Relaxed structures: PbZr0.5Ti0.5O3/SrSnO3 on SrSnO3(001)

Each layer is strained to the substrate's lattice, and an alloy is one ordered cell. In a superlattice, the layers' middles were held while the interfaces relaxed.

Bulk PbZr0.5Ti0.5O3, strained in its (001) plane, started from a⁻a⁻c⁺ tilts (PbZr0.5Ti0.5O3), relaxed in r2SCAN:
{"group": "P2_1/c", "cell": {"a": 5.723, "b": 5.723, "c": 9.831, "beta": 125.27}, "sites": [["O", "4e", 0.2038, 0.0012, 0.2583], ["O", "4e", 0.2824, 0.7359, 0.0313], ["O", "4e", 0.2964, 0.2498, 0.0311], ["Pb", "4e", 0.261, 0.0027, 0.7509], ["Ti", "2d", 0.5, 0, 0.5], ["Zr", "2a", 0, 0, 0]]}

Bulk PbZr0.5Ti0.5O3, strained in its (001) plane, started from a⁻a⁻c⁻ tilts (PbZr0.5Ti0.5O3), relaxed in r2SCAN:
{"group": "P-1", "cell": {"a": 5.686, "b": 5.686, "c": 5.71, "alpha": 90.5, "beta": 119.71, "gamma": 119.57}, "sites": [["O", "2i", 0.0018, 0.775, 0.2901], ["O", "2i", 0.0547, 0.7416, 0.7965], ["O", "2i", 0.4849, 0.7113, 0.7104], ["Pb", "2i", 0.4895, 0.2493, 0.7386], ["Ti", "1g", 0, 0.5, 0.5], ["Zr", "1a", 0, 0, 0]]}

A superlattice of the two layers (72 O, 11 Pb, 13 Sn, 13 Sr, 5 Ti and 6 Zr atoms), relaxed in r2SCAN:
120
Lattice="5.723 0 0 0 5.723 0 -0.1253 0 48.363" pbc="T T T"
O 4.033 1.208 0.15
O 4.499 4.061 0.174
Pb 2.893 0.18 2.032
O 2.572 2.729 1.979
Pb 5.68 3.103 2.058
O 0.245 5.619 2.071
O 4.251 1.289 3.829
O 4.377 4.235 3.819
Ti 5.698 0.079 4.026
Zr 2.843 2.927 4.037
O 1.356 1.354 4.254
O 1.361 4.299 4.255
Pb 2.78 0.167 6.04
Pb 0.012 3.049 6.011
O 5.396 5.625 5.961
O 3.127 2.773 6.094
O 1.393 1.511 7.775
O 1.474 4.293 7.777
Zr 5.677 0 8.026
Ti 2.816 2.861 8.026
O 4.158 1.43 8.276
O 4.239 4.212 8.278
Pb 5.608 2.846 10.04
O 2.494 2.868 9.966
Pb 2.862 5.708 10.026
O 0.254 0.007 10.099
O 4.231 1.35 11.788
O 4.313 4.291 11.79
Ti 5.655 0 12.039
Zr 2.793 2.861 12.039
O 1.273 1.432 12.289
O 1.355 4.373 12.291
Pb -0.022 2.877 14.039
O 5.332 5.716 13.98
Pb 2.724 0.015 14.053
O 3.093 2.855 14.112
O 1.397 1.499 15.837
O 1.371 4.278 15.784
Ti 2.783 2.833 16.036
Zr 5.628 5.685 16.045
O 4.085 4.355 16.25
O 4.205 1.563 16.279
O 2.499 3.006 17.99
Pb 2.807 5.535 18.045
O 0.138 0.127 18.135
Pb 5.578 2.612 18.09
O 4.273 1.511 19.875
O 4.133 4.485 19.914
Zr 2.738 2.85 20.058
Ti 5.619 5.665 20.101
O 1.281 1.434 20.296
O 1.271 4.41 20.288
Sr 2.742 0.033 22.052
O 5.298 0.136 22.052
Pb 5.621 2.682 22.053
O 3.027 2.825 22.109
O 1.113 1.616 23.865
O 1.544 4.518 23.874
Sn 2.741 2.853 24.126
Sn 5.606 5.68 24.104
O 3.984 1.229 24.369
O 4.349 4.11 24.405
O 0.254 0.074 26.129
Sr 5.569 2.691 26.131
O 2.358 2.918 26.135
Sr 2.768 5.569 26.127
O 3.984 1.241 27.866
O 4.357 4.099 27.863
Sn 5.599 5.716 28.147
Sn 2.74 2.856 28.153
O 1.122 1.609 28.435
O 1.495 4.471 28.433
Sr 2.707 0.149 30.166
O 3.124 2.782 30.169
Sr 5.63 3.01 30.166
O 5.213 5.642 30.166
O 1.119 1.616 31.898
O 1.492 4.477 31.898
Sn 5.598 0 32.184
Sn 2.736 2.861 32.184
O 3.98 1.246 32.47
O 4.354 4.107 32.47
O 0.259 0.076 34.206
Sr 5.567 2.71 34.206
O 2.352 2.938 34.206
Sr 2.767 5.572 34.206
O 3.98 1.246 35.943
O 4.354 4.107 35.943
Sn 5.598 0 36.229
Sn 2.736 2.861 36.229
O 1.119 1.616 36.515
O 1.492 4.477 36.515
Sr 2.705 0.151 38.251
O 3.12 2.785 38.251
Sr -0.094 3.013 38.251
O 5.214 5.647 38.251
O 1.123 1.613 39.971
O 1.487 4.475 39.972
Sn 5.598 0.003 40.258
Sn 2.735 2.864 40.259
O 3.986 1.254 40.547
O 4.348 4.116 40.546
O 0.269 0.083 42.266
Sr 5.566 2.714 42.265
O 2.341 2.943 42.267
Sr 2.766 5.575 42.266
O 3.982 1.254 43.99
O 4.348 4.116 43.985
Sn 5.596 0.005 44.272
Sn 2.736 2.866 44.275
O 1.125 1.613 44.567
O 1.484 4.475 44.566
Sr 2.715 0.156 46.279
O 3.129 2.802 46.28
Sr -0.092 3.03 46.275
O 5.237 5.657 46.283
O 1.141 1.618 48.011
O 1.484 4.464 48.049
Zr -0.115 0.053 48.327
Sn 2.73 2.89 48.301
